Relaxed structures from a DFT study of a regular Ga-O bond near the interface of amorphous Al2O3 on amorphous InGa3Zn2O8

They can include metastable forms and reference structures, such as a clean host or a free molecule. Learned potentials proposed many of the starting structures, and made any amorphous part.

A reaction's end (Al52Ga30H2In10O158Zn20), relaxed in r2SCAN:
272
Lattice="11 0 0 0 11 0 0 0 25.3497" pbc="T T T"
O 7.918 9.423 0.065
Ga 8.413 3.84 0.201
O 0.239 9.912 0.235
In 2.573 3.991 0.47
Zn 7.528 0.317 0.728
Zn 3.598 0.66 0.695
O 6.444 6.983 0.764
H 4.674 8.328 0.898
Ga 9.564 9.098 0.874
Ga 5.611 5.166 1.002
O 3.793 5.617 1.035
Ga 3.326 7.494 1.072
H 5.643 7.515 1.081
O 5.794 3.2 1.228
O 8.96 5.395 1.158
In 10.953 6.19 1.228
O 1.453 7.775 1.212
O 9.019 2.771 1.604
O 2.98 2.308 1.676
Zn 10.971 2.854 1.671
O 0.335 0.945 1.758
O 3.203 10.135 1.806
Zn 1.344 9.801 1.901
O 8.9 10.526 2.12
O 6.223 0.354 2.201
O 0.83 4.465 2.281
O 9.769 7.792 2.266
Zn 8.15 6.432 2.648
Ga 5.99 2.096 2.654
O 5.864 5.562 2.881
O 3.798 7.773 3.02
Ga 10.19 0.381 3.138
Zn 8.688 3.687 3.23
O 7.154 7.976 3.278
Ga 2.769 1.977 3.455
Ga 3.735 9.786 3.528
In 7.182 10.004 3.517
Ga 5.51 7.303 3.627
O 0.271 9.824 3.594
O 4.59 2.536 3.883
O 7.25 2.494 3.931
O 0.819 6.7 3.874
Ga 10.578 8.061 3.925
Zn 4.667 4.578 3.961
Ga 1.189 4.791 4.067
O 2.797 0.326 4.183
O 8.636 5.266 4.234
O 9.949 1.856 4.272
Zn 2.612 7.138 4.508
O 5.313 9.695 4.462
O 1.686 2.925 4.558
O 2.999 5.205 4.71
O 8.593 10.694 4.917
Zn 1.466 10.369 5.125
Ga 8.241 1.534 5.201
O 2.814 8.917 5.208
O 5.093 7.207 5.419
Ga 5.414 2.443 5.59
O 9.936 8.007 5.616
O 5.842 4.255 5.655
O 0.415 4.67 5.8
Zn 10.657 2.856 5.863
O 6.572 1.109 6.066
In 7.781 4.985 6.148
Ga 4.487 8.853 6.112
O 8.689 2.863 6.503
In 2.35 3.855 6.523
Zn 10.681 6.339 6.545
Zn 4.746 5.756 6.57
In 9.082 9.599 6.692
O 0.417 10.333 6.681
O 3.981 2.442 6.754
O 4.487 10.451 7.092
O 7.061 9.175 7.251
O 0.925 2.409 7.431
O 1.267 7.091 7.409
Ga 6.275 10.821 7.412
O 9.132 5.734 7.458
Ga 0.792 8.775 7.73
Zn 1.528 0.541 7.766
O 3.432 5.1 7.764
O 6.291 5.935 7.756
O 4.148 8.065 7.952
O 8.829 0.273 8.091
Ga 4.429 1.956 8.462
In 8.058 2.235 8.513
O 10.072 8.872 8.487
O 6.126 1.22 8.685
Zn 2.778 6.7 8.696
In 6.159 7.827 8.811
O 1.955 9.657 8.806
Ga 3.834 9.813 8.814
O 3.148 0.79 8.966
Ga 5.592 4.825 9.141
Ga 0.395 2.721 9.207
Zn 8.831 5.133 9.244
O 7.215 3.979 9.299
O 9.695 3.238 9.533
O 4.524 3.334 9.674
O 5.52 9.742 9.671
O 0.226 0.889 9.756
O 1.617 3.949 9.835
Ga 9.584 10.928 9.784
Ga 9.497 7.924 9.941
O 4.907 6.292 10.043
O 7.773 7.348 10.014
Zn 1.87 0.08 10.386
O 10.069 6.242 10.368
Zn 6.338 0.272 10.568
O 8.225 1.024 10.574
O 2.055 6.949 10.587
Ga 3.093 3.369 10.828
O 9.813 9.488 11.004
In 0.738 5.391 11.195
O 3.021 9.795 11.213
O 2.477 1.764 11.518
In 9.182 2.613 11.671
Zn 7.886 6.311 11.745
Ga 4.493 6.362 11.827
Ga 2.216 8.296 11.861
O 5.339 1.041 12.052
O 0.022 3.536 12.08
O 3.546 4.684 12.059
O 8.245 4.471 12.158
Zn 3.694 0.171 12.457
O 6.133 6.884 12.471
O 10.31 1.05 12.813
Ga 1.082 1.549 12.772
Ga 9.892 9.131 12.855
O 3.523 7.506 12.958
O 8.56 7.838 12.982
O 0.673 8.356 12.987
O 0.691 5.665 13.294
O 1.999 0.032 13.443
Ga 6.216 1.866 13.401
O 8.061 2.116 13.623
Ga 6.805 8.247 13.556
O 6.018 3.678 13.668
Zn 4.133 4.109 13.767
Al 7.862 4.093 13.835
O 6.623 10.043 13.773
Al 0.195 4.076 13.853
O 1.412 2.787 14.029
Al 0.757 7.09 14.269
O 9.751 10.029 14.455
Ga 9.482 0.946 14.578
O 9.572 4.034 14.596
O 7.538 5.605 14.803
Al 3.797 7.523 14.804
O 4.247 5.718 14.986
O 5.56 1.365 15.115
O 5.819 7.626 15.099
O 3.453 9.325 15.072
Al 2.076 10.479 15.095
O 2.15 6.841 15.264
O 10.398 7.292 15.337
Al 6.528 10.85 15.308
O 3.353 3.441 15.508
Al 5.915 5.802 15.617
Al 8.838 6.497 15.709
Al 1.551 2.52 15.799
O 0.888 4.314 15.837
Al 2.587 5.154 15.834
O 8.114 0.387 15.909
O 10.605 1.916 15.874
O 2.369 0.954 16.011
Al 10.018 9.002 15.961
O 0.765 9.655 16.004
O 8.328 8.213 16.081
Al 4.859 2.707 16.157
Al 9.886 3.576 16.37
O 5.88 4.139 16.477
O 5.82 9.814 16.52
Al 6.664 8.218 16.738
Al 4.152 9.372 16.72
O 8.185 2.893 16.944
O 9.082 5.201 16.932
O 4.138 7.658 16.997
O 6.76 6.377 17.185
Al 7.403 4.447 17.352
Al 8.071 1.232 17.467
O 2.69 5.312 17.582
O 3.005 10.21 17.636
O 4.419 1.955 17.651
O 1.675 2.583 17.738
Al 1.258 9.634 17.732
Al 2.8 1.034 17.887
Al 2.975 6.984 18.13
O 10.298 9.133 18.054
O 10.455 3.486 18.169
O 1.516 7.973 18.215
O 6.648 0.641 18.328
Al 1.327 4.345 18.331
O 1.027 0.224 18.539
O 9.489 0.842 18.45
Al 0.053 1.817 18.497
O 6.973 8.549 18.465
O 0.257 5.74 18.583
Al 9.593 5.067 18.93
Al 7.374 6.846 18.933
Al 10.878 7.448 18.937
O 7.633 4.785 19.08
O 9.123 6.877 19.078
Al 5.242 1.574 19.201
Al 9.585 10.274 19.302
Al 6.494 10.073 19.373
O 4.833 9.366 19.623
O 3.494 0.956 19.659
O 3.593 6.796 19.749
O 6.055 2.924 20.133
O 2.033 4.247 20.056
O 6.089 6.45 20.097
O 0.616 1.909 20.206
O 8.091 10.138 20.192
Al 1.143 0.162 20.436
Al 6.278 4.706 20.516
O 5.801 0.471 20.613
O 9.921 4.675 20.645
Al 5.028 7.849 20.617
O 2.249 9.743 20.59
O 0.319 7.492 20.654
O 10.588 10.34 20.714
Al 3.921 10.499 20.665
Al 3.08 5.507 20.813
Al 1.453 3.016 21.227
O 4.505 4.65 21.446
Al 6.669 1.817 21.482
Al 0.2 5.794 21.487
Al 1.847 8.153 21.527
O 6.381 8.63 21.551
Al 7.736 9.608 21.846
O 1.929 6.245 21.911
O 3.728 8.147 21.884
O 8.354 2.341 21.95
O 7.311 4.86 22.015
Al 9.004 4.198 22.118
O 1.137 0.428 22.237
O 2.826 2.439 22.243
O 0.56 3.957 22.379
Al 10.741 10.217 22.536
O 4.031 10.918 22.489
O 9.228 9.087 22.647
Al 4.239 3.402 22.682
O 9.966 5.997 22.732
O 7.206 0.116 22.831
O 5.724 2.455 22.85
Al 2.599 0.818 23.045
O 0.874 8.844 22.987
Al 6.705 5.725 23.444
Al 9.448 7.483 23.421
Al 8.547 1.369 23.45
Al 4.249 7.904 23.527
Al 5.486 10.801 23.534
O 5.185 6.465 23.642
O 10.057 0.5 23.823
O 7.776 7.092 23.817
O 9.364 3.744 23.91
Al 0.135 3.964 24.054
O 5.492 9.122 24.118
O 4.125 3.494 24.442
O 2.837 8.001 24.552
O 2.164 0.536 24.696
Al 1.093 8.409 24.744
Al 5.787 2.607 24.767
O 6.734 4.507 24.802
Al 6.831 8.183 24.817
O 5.189 0.864 24.917
O 7.604 1.908 24.869
O 10.349 7.69 24.943
O 0.993 5.169 25.001
O 0.566 2.589 25.078
Al 0.443 0.761 25.2

A reaction's end (Al52Ga30H2In10O158Zn20), relaxed in r2SCAN:
272
Lattice="11 0 0 0 11 0 0 0 25.3497" pbc="T T T"
Ga 8.356 3.894 0.219
O 7.892 9.378 0.187
O 0.274 9.889 0.269
In 2.506 3.885 0.421
Zn 7.643 0.358 0.749
Zn 3.572 0.694 0.681
O 5.647 7.125 0.689
Ga 9.583 9.071 0.911
Ga 5.544 5.217 0.961
Ga 3.391 7.292 1.008
O 5.774 3.207 1.204
O 3.674 5.442 1.166
O 8.919 5.453 1.161
In 10.953 6.175 1.244
O 1.492 7.71 1.192
H 5.474 9.087 1.433
H 5.564 9.819 1.351
O 8.962 2.812 1.612
O 2.96 2.294 1.691
Zn 10.918 2.855 1.691
O 0.326 0.971 1.752
O 3.209 10.168 1.785
Zn 1.391 9.686 1.907
O 8.981 10.525 2.14
O 6.366 0.446 2.229
O 0.735 4.463 2.342
O 9.85 7.786 2.32
Ga 6.065 2.17 2.648
O 5.987 5.509 2.815
Zn 8.272 6.398 2.769
O 3.912 7.811 2.76
O 7.241 7.99 3.14
Ga 10.267 0.373 3.167
Zn 8.73 3.695 3.277
Ga 5.596 7.286 3.35
Ga 2.814 2.02 3.476
Ga 3.803 9.886 3.482
In 7.271 10.01 3.487
O 0.352 9.827 3.613
O 4.639 2.562 3.872
Zn 4.742 4.596 3.921
O 0.929 6.723 3.88
O 7.279 2.539 3.986
Ga 10.677 8.064 3.965
Ga 1.236 4.817 4.087
O 2.857 0.375 4.202
O 9.998 1.87 4.273
O 8.732 5.257 4.316
Zn 2.775 7.142 4.323
O 5.391 9.762 4.387
O 1.734 2.958 4.587
O 3.078 5.219 4.684
O 8.654 10.699 4.927
O 2.922 8.922 5.037
Zn 1.565 10.357 5.139
Ga 8.298 1.543 5.212
O 5.109 7.227 5.17
Ga 5.478 2.473 5.574
O 5.883 4.285 5.642
O 10.005 8.002 5.642
O 0.502 4.702 5.839
Zn 10.704 2.9 5.869
Ga 4.59 8.861 5.984
O 6.634 1.147 6.095
In 7.805 4.99 6.215
Zn 4.787 5.868 6.432
O 8.755 2.864 6.514
In 2.427 3.872 6.538
Zn 10.731 6.335 6.599
O 4.037 2.45 6.743
In 9.12 9.591 6.701
O 0.513 10.298 6.696
O 4.521 10.454 6.996
O 7.08 9.178 7.202
O 0.953 2.45 7.446
Ga 6.299 10.823 7.383
O 9.18 5.738 7.499
O 1.336 7.057 7.456
O 6.304 6.026 7.66
Zn 1.497 0.573 7.775
O 3.623 5.099 7.761
O 4.199 8.057 7.8
Ga 0.84 8.741 7.768
O 8.851 0.259 8.096
Ga 4.436 1.934 8.455
In 8.041 2.226 8.498
O 10.106 8.838 8.477
O 6.122 1.183 8.693
Zn 2.869 6.708 8.717
Ga 3.852 9.798 8.685
In 6.177 7.838 8.779
O 3.147 0.748 8.902
O 2.008 9.567 8.874
Ga 5.446 4.843 8.953
O 7.123 4.007 9.085
Ga 0.371 2.742 9.214
Zn 8.77 5.136 9.267
O 9.655 3.234 9.546
O 5.491 9.722 9.623
O 0.246 0.883 9.722
O 4.501 3.307 9.669
O 1.611 3.963 9.827
Ga 9.586 10.944 9.803
Ga 9.503 7.913 9.935
O 4.854 6.311 9.971
O 7.775 7.339 9.99
Zn 1.907 0.054 10.371
O 10.048 6.233 10.398
Zn 6.301 0.253 10.562
O 8.206 1.02 10.571
O 2.077 6.938 10.607
Ga 3.08 3.355 10.827
O 9.805 9.485 10.996
In 0.737 5.397 11.2
O 3.008 9.801 11.291
O 2.455 1.751 11.505
In 9.167 2.602 11.683
Zn 7.87 6.313 11.74
Ga 4.462 6.364 11.776
Ga 2.204 8.294 11.883
O 3.54 4.679 12.045
O 5.32 1.03 12.052
O 0.008 3.535 12.072
O 8.205 4.458 12.135
O 6.103 6.896 12.421
Zn 3.681 0.163 12.508
O 10.295 1.046 12.808
Ga 1.069 1.544 12.774
Ga 9.871 9.122 12.852
O 3.51 7.482 12.963
O 8.528 7.841 12.97
O 0.648 8.345 12.994
O 0.672 5.658 13.301
Ga 6.195 1.863 13.4
O 1.976 0.047 13.478
Ga 6.767 8.242 13.541
O 8.04 2.109 13.619
O 5.997 3.674 13.669
Al 0.172 4.069 13.849
Zn 4.115 4.124 13.767
Al 7.837 4.093 13.826
O 6.592 10.039 13.769
O 1.389 2.785 14.033
Al 0.732 7.081 14.279
O 9.73 10.026 14.449
Ga 9.46 0.941 14.579
O 9.547 4.024 14.588
O 7.517 5.611 14.787
Al 3.774 7.514 14.803
O 4.225 5.712 15.001
O 5.536 1.361 15.112
O 5.791 7.62 15.088
O 3.417 9.314 15.083
Al 2.047 10.479 15.121
O 2.126 6.834 15.272
O 10.367 7.29 15.339
Al 6.503 10.845 15.307
O 3.33 3.438 15.512
Al 5.897 5.796 15.617
Al 8.804 6.499 15.718
Al 1.527 2.516 15.808
Al 2.564 5.148 15.848
O 8.092 0.378 15.91
O 10.58 1.91 15.875
O 0.861 4.306 15.853
O 2.347 0.955 16.032
Al 9.99 9.003 15.96
O 0.729 9.661 16.026
O 8.302 8.219 16.083
Al 4.837 2.702 16.16
Al 9.864 3.572 16.372
O 5.865 4.132 16.473
O 5.787 9.809 16.515
Al 6.635 8.218 16.738
Al 4.121 9.366 16.73
O 9.055 5.192 16.925
O 8.166 2.879 16.951
O 4.122 7.654 17.017
O 6.745 6.377 17.175
Al 7.384 4.432 17.357
Al 8.053 1.218 17.474
O 2.663 5.31 17.597
O 2.975 10.207 17.647
O 4.405 1.953 17.658
O 1.646 2.581 17.756
Al 1.225 9.635 17.756
Al 2.78 1.035 17.905
Al 2.95 6.983 18.144
O 10.275 9.131 18.084
O 10.424 3.483 18.183
O 1.492 7.97 18.226
O 6.63 0.622 18.333
Al 1.29 4.347 18.337
O 9.461 0.83 18.474
Al 0.024 1.815 18.518
O 6.945 8.546 18.464
O 0.998 0.225 18.566
O 0.22 5.744 18.579
Al 9.563 5.07 18.945
Al 7.344 6.843 18.931
Al 10.849 7.449 18.947
O 7.611 4.786 19.08
O 9.092 6.878 19.082
Al 5.232 1.564 19.208
Al 9.553 10.26 19.333
Al 6.473 10.065 19.387
O 4.816 9.357 19.645
O 3.489 0.951 19.666
O 3.545 6.804 19.777
O 6.065 2.911 20.129
O 1.974 4.252 20.065
O 6.047 6.439 20.078
O 0.57 1.906 20.235
O 8.062 10.101 20.224
Al 1.091 0.16 20.464
Al 6.241 4.701 20.518
O 5.798 0.463 20.624
Al 4.999 7.834 20.632
O 2.207 9.751 20.587
O 9.886 4.702 20.667
O 0.289 7.505 20.668
Al 3.886 10.487 20.674
Al 3.035 5.496 20.821
O 10.546 10.324 20.756
Al 1.397 3.035 21.242
O 4.46 4.591 21.378
Al 6.66 1.815 21.484
Al 0.139 5.834 21.527
Al 1.831 8.156 21.526
O 6.359 8.581 21.583
O 1.894 6.249 21.931
O 3.687 8.199 21.888
Al 7.706 9.573 21.885
O 8.341 2.343 21.972
O 7.28 4.879 22.022
Al 8.966 4.215 22.138
O 2.774 2.448 22.25
O 1.099 0.41 22.265
O 0.502 3.977 22.398
O 4.008 10.933 22.49
Al 10.724 10.178 22.578
Al 4.216 3.392 22.662
O 9.198 9.058 22.707
O 7.192 0.1 22.849
O 5.706 2.451 22.848
O 9.872 6.035 22.756
Al 2.57 0.824 23.042
O 0.917 8.832 23.033
Al 6.653 5.758 23.44
O 5.073 6.365 23.404
Al 8.526 1.352 23.459
Al 9.326 7.472 23.537
Al 4.293 7.89 23.487
Al 5.464 10.799 23.539
O 10.033 0.478 23.873
O 9.324 3.774 23.941
O 7.659 7.106 24.027
Al 0.088 3.969 24.072
O 5.47 9.124 24.12
O 4.096 3.477 24.425
O 2.147 0.555 24.697
O 2.964 8.002 24.651
Al 5.76 2.595 24.769
O 6.692 4.554 24.807
Al 1.128 8.382 24.776
O 5.167 0.858 24.922
O 7.588 1.914 24.867
O 0.966 5.167 25.007
O 10.344 7.688 24.98
O 0.557 2.597 25.089
Al 6.668 8.194 25.062
Al 0.437 0.748 25.229

A reaction's end (Al52Ga30H2In10O158Zn20), relaxed in r2SCAN:
272
Lattice="11 0 0 0 11 0 0 0 25.3497" pbc="T T T"
O 7.802 9.34 0.107
Ga 8.43 3.835 0.228
O 0.205 9.918 0.243
In 2.604 4.016 0.491
Zn 7.404 0.242 0.648
Zn 3.6 0.659 0.687
O 6.643 6.886 0.814
H 4.786 8.275 0.781
Ga 9.5 9.072 0.853
O 3.819 5.643 1.039
Ga 3.412 7.548 1.025
Ga 5.637 5.224 1.052
O 9.056 5.344 1.207
In 0.014 6.203 1.227
O 1.496 7.787 1.197
O 5.823 3.24 1.251
O 9.036 2.739 1.617
H 6.718 7.42 1.643
O 3.004 2.31 1.671
Zn 10.986 2.87 1.658
O 0.352 0.955 1.763
O 3.204 10.134 1.793
Zn 1.343 9.784 1.886
O 8.886 10.512 2.103
O 6.195 0.351 2.2
O 0.893 4.458 2.27
O 9.775 7.784 2.276
Ga 5.997 2.099 2.649
Zn 8.299 6.356 2.759
O 5.864 5.556 2.942
O 3.811 7.789 2.996
Ga 10.184 0.38 3.103
O 7.122 7.946 3.117
Zn 8.724 3.606 3.269
Ga 2.777 1.964 3.445
Ga 3.757 9.783 3.508
In 7.191 9.99 3.473
Ga 5.492 7.296 3.639
O 0.28 9.833 3.591
O 4.593 2.525 3.886
O 0.815 6.689 3.854
Ga 10.602 8.079 3.923
O 7.244 2.46 3.951
Zn 4.661 4.554 3.981
Ga 1.204 4.776 4.065
O 2.829 0.317 4.184
O 9.934 1.829 4.279
O 8.669 5.19 4.289
O 5.341 9.645 4.44
Zn 2.608 7.138 4.461
O 1.696 2.91 4.556
O 3 5.211 4.718
O 8.572 10.653 4.916
Zn 1.488 10.366 5.119
Ga 8.231 1.491 5.218
O 2.827 8.901 5.197
O 5.131 7.197 5.434
Ga 5.411 2.412 5.594
O 9.918 7.983 5.597
O 5.837 4.224 5.681
O 0.415 4.654 5.791
Zn 10.647 2.845 5.865
O 6.566 1.083 6.087
Ga 4.491 8.835 6.111
In 7.768 4.939 6.193
O 8.688 2.829 6.516
In 2.346 3.839 6.525
Zn 10.672 6.321 6.534
Zn 4.739 5.744 6.572
In 9.073 9.573 6.693
O 0.423 10.313 6.669
O 3.972 2.421 6.755
O 4.486 10.432 7.086
O 7.056 9.149 7.258
O 0.918 2.399 7.432
O 1.259 7.074 7.398
Ga 6.272 10.795 7.436
O 9.136 5.71 7.469
Ga 0.792 8.759 7.724
Zn 1.514 0.527 7.767
O 3.426 5.086 7.766
O 6.284 5.918 7.762
O 4.142 8.048 7.953
O 8.819 0.248 8.097
Ga 4.422 1.943 8.464
In 8.053 2.213 8.525
O 10.07 8.847 8.476
O 6.117 1.208 8.697
Zn 2.766 6.686 8.692
In 6.153 7.81 8.818
O 1.947 9.639 8.809
Ga 3.825 9.799 8.81
O 3.142 0.772 8.96
Ga 5.589 4.81 9.149
Ga 0.392 2.712 9.21
O 7.215 3.966 9.295
Zn 8.834 5.118 9.259
O 9.691 3.223 9.54
O 0.224 0.876 9.75
O 4.518 3.322 9.676
O 5.519 9.737 9.658
O 1.614 3.942 9.836
Ga 9.579 10.921 9.791
Ga 9.496 7.913 9.938
O 4.91 6.28 10.05
O 7.771 7.341 10.017
Zn 1.867 0.071 10.387
O 10.069 6.235 10.373
Zn 6.329 0.264 10.576
O 8.22 1.018 10.579
O 2.055 6.943 10.586
Ga 3.088 3.362 10.831
O 9.813 9.479 11
In 0.739 5.386 11.199
O 3.022 9.789 11.212
O 2.47 1.756 11.514
In 9.179 2.61 11.679
Zn 7.881 6.313 11.751
Ga 4.489 6.36 11.832
Ga 2.212 8.292 11.86
O 5.333 1.039 12.056
O 0.018 3.537 12.085
O 3.542 4.681 12.06
O 8.238 4.471 12.157
Zn 3.69 0.165 12.462
O 6.128 6.89 12.473
O 10.307 1.046 12.813
Ga 1.079 1.544 12.774
Ga 9.889 9.131 12.856
O 3.518 7.506 12.96
O 8.556 7.84 12.985
O 0.669 8.356 12.985
O 0.69 5.667 13.295
O 1.996 0.027 13.445
Ga 6.213 1.865 13.403
O 8.058 2.116 13.623
Ga 6.802 8.251 13.562
O 6.015 3.678 13.669
Zn 4.132 4.111 13.769
Al 7.858 4.096 13.837
O 6.62 10.048 13.775
Al 0.196 4.078 13.861
O 1.414 2.785 14.025
Al 0.754 7.092 14.27
O 9.745 10.03 14.455
Ga 9.478 0.946 14.581
O 9.567 4.036 14.596
O 7.535 5.609 14.805
Al 3.795 7.529 14.81
O 4.245 5.723 14.986
O 5.557 1.368 15.117
O 5.818 7.631 15.104
O 3.456 9.33 15.076
Al 2.078 10.482 15.099
O 2.147 6.847 15.265
O 10.394 7.296 15.337
Al 6.525 10.853 15.312
O 3.352 3.445 15.507
Al 5.912 5.808 15.622
Al 8.834 6.501 15.712
Al 1.55 2.526 15.796
O 0.886 4.32 15.819
Al 2.583 5.158 15.83
O 8.11 0.392 15.913
O 10.603 1.922 15.873
O 2.366 0.962 16.009
Al 10.015 9.007 15.964
O 0.762 9.659 16.003
O 8.326 8.217 16.086
Al 4.858 2.712 16.158
Al 9.878 3.578 16.37
O 5.877 4.145 16.479
O 5.819 9.818 16.525
Al 6.664 8.225 16.746
Al 4.152 9.377 16.73
O 8.18 2.898 16.948
O 9.08 5.205 16.934
O 4.133 7.661 16.998
O 6.759 6.383 17.19
Al 7.4 4.452 17.357
Al 8.063 1.236 17.473
O 2.685 5.314 17.578
O 2.997 10.219 17.631
O 4.418 1.961 17.651
O 1.673 2.594 17.735
Al 1.252 9.642 17.731
Al 2.796 1.043 17.884
Al 2.966 6.986 18.125
O 10.295 9.142 18.053
O 10.454 3.495 18.168
O 1.513 7.981 18.218
O 6.645 0.647 18.341
Al 1.334 4.35 18.344
O 9.49 0.852 18.445
O 1.025 0.233 18.538
Al 0.051 1.826 18.492
O 6.968 8.553 18.476
O 0.263 5.746 18.591
Al 9.596 5.074 18.928
Al 7.374 6.852 18.938
Al 10.876 7.456 18.938
O 7.632 4.788 19.086
O 9.123 6.882 19.07
Al 5.239 1.581 19.202
Al 9.585 10.287 19.301
Al 6.489 10.067 19.407
O 4.806 9.382 19.6
O 3.481 0.974 19.657
O 3.594 6.793 19.74
O 2.054 4.252 20.064
O 6.085 6.452 20.099
O 0.616 1.925 20.2
O 6.036 2.936 20.15
O 8.098 10.171 20.199
Al 1.142 0.175 20.433
Al 6.287 4.715 20.523
O 5.786 0.477 20.616
O 9.917 4.697 20.645
Al 5.019 7.862 20.584
O 2.249 9.754 20.604
O 0.308 7.508 20.657
O 10.592 10.349 20.708
Al 3.916 10.521 20.658
Al 3.082 5.524 20.831
Al 1.448 3.028 21.229
Al 6.682 1.814 21.487
O 4.514 4.702 21.515
Al 0.188 5.812 21.491
Al 1.834 8.165 21.534
O 6.384 8.672 21.475
O 8.359 2.381 21.942
O 1.916 6.26 21.912
O 3.738 8.121 21.874
Al 7.734 9.634 21.857
O 7.305 4.88 22.026
Al 9.011 4.223 22.126
O 1.122 0.452 22.232
O 2.815 2.458 22.256
O 0.546 3.966 22.376
Al 10.728 10.239 22.532
O 4.012 10.954 22.478
Al 4.241 3.396 22.689
O 9.958 6.005 22.742
O 9.224 9.115 22.656
O 7.215 0.173 22.804
O 5.717 2.436 22.852
Al 2.578 0.833 23.047
O 0.856 8.863 22.983
Al 9.44 7.504 23.427
Al 8.571 1.436 23.458
Al 6.733 5.747 23.463
Al 4.244 8.016 23.529
Al 5.486 10.903 23.503
O 10.055 0.521 23.824
O 5.324 6.682 23.848
O 7.78 7.125 23.794
O 9.369 3.726 23.918
Al 0.145 3.963 24.059
O 5.483 9.233 24.05
O 4.146 3.529 24.443
O 2.819 8.054 24.519
O 2.156 0.528 24.697
Al 1.082 8.437 24.744
Al 5.807 2.658 24.784
O 6.748 4.511 24.797
Al 6.654 8.091 24.8
O 5.205 0.907 24.937
O 7.603 1.919 24.879
O 1.02 5.167 24.991
O 10.346 7.696 24.95
O 0.57 2.587 25.078
Al 0.433 0.761 25.206
